Relaxed structures: Pm-3m TbZn(100) on P4/nmm ZrSiS(001)

1 cell of TbZn(100) on 1 of ZrSiS(001), with [001] along [100]; the film is strained by −0.1% and −0.1% in the plane and +0.1% along its normal. The learned potential PET-MAD placed the film on the substrate, for up to three pairs of terminations. DFT then relaxed up to 6 Å on each side of the interface, with the rest of the substrate held and the rest of the film rigid, and the same atoms of each slab alone.

The interface (4 S, 4 Si, 4 Tb, 4 Zn and 4 Zr atoms), relaxed in r2SCAN+rVV10:
20
Lattice="3.5438 0 0 0 3.5438 0 0 0 43.2" pbc="T T F"
S 1.773 0.002 7.209
Zr 0.002 1.774 8.164
Si 3.542 0.001 10.325
Si 1.772 1.772 10.326
Zr 1.772 0 12.487
S 0 1.772 13.371
S 1.772 0 15.353
Zr 0 1.772 16.237
Si 0 0 18.424
Si 1.772 1.772 18.423
Zr 1.772 0 20.535
S 0 1.772 21.656
Tb 0.003 3.543 23.824
Zn 1.776 1.771 25.555
Tb 0.004 3.543 27.32
Zn 1.776 1.771 29.041
Tb 0.004 3.543 30.816
Zn 1.779 1.773 32.585
Tb 0.002 3.538 34.378
Zn 1.777 1.768 35.989

The strained slab of Pm-3m TbZn(100) alone (4 Tb and 4 Zn atoms), relaxed in r2SCAN+rVV10:
8
Lattice="3.5438 0 0 0 3.5438 0 0 0 25.6" pbc="T T F"
Tb 0.01 0.002 6.803
Zn 1.782 1.774 8.422
Tb 0.01 0.003 10.208
Zn 1.781 1.775 11.953
Tb 0.009 0.003 13.728
Zn 1.783 1.776 15.497
Tb 0.007 3.542 17.29
Zn 1.782 1.771 18.902

The interface (4 S, 4 Si, 4 Tb, 4 Zn and 4 Zr atoms), relaxed in r2SCAN+rVV10:
20
Lattice="3.5438 0 0 0 3.5438 0 0 0 43.2" pbc="T T F"
S 1.773 0.002 7.487
Zr 0.002 1.774 8.443
Si 3.542 0.001 10.604
Si 1.772 1.772 10.604
Zr 1.772 0 12.765
S 0 1.772 13.649
S 1.772 0 15.632
Zr 0 1.772 16.516
Si 1.772 1.771 18.702
Si 0 3.543 18.698
Zr 1.772 3.543 20.829
S 0.001 1.77 21.858
Zn 1.773 1.755 23.551
Tb 0.001 3.529 25.173
Zn 1.775 1.755 27.001
Tb 0.003 3.526 28.685
Zn 1.775 1.754 30.46
Tb 0.003 3.526 32.224
Zn 1.774 1.754 34.07
Tb 0 3.521 35.708

The strained slab of Pm-3m TbZn(100) alone (4 Tb and 4 Zn atoms), relaxed in r2SCAN+rVV10:
8
Lattice="3.5438 0 0 0 3.5438 0 0 0 25.6" pbc="T T F"
Zn 1.78 1.743 6.623
Tb 0.008 3.515 8.313
Zn 1.78 1.746 10.117
Tb 0.008 3.519 11.882
Zn 1.78 1.747 13.657
Tb 0.008 3.518 15.422
Zn 1.779 1.746 17.267
Tb 0.005 3.513 18.905
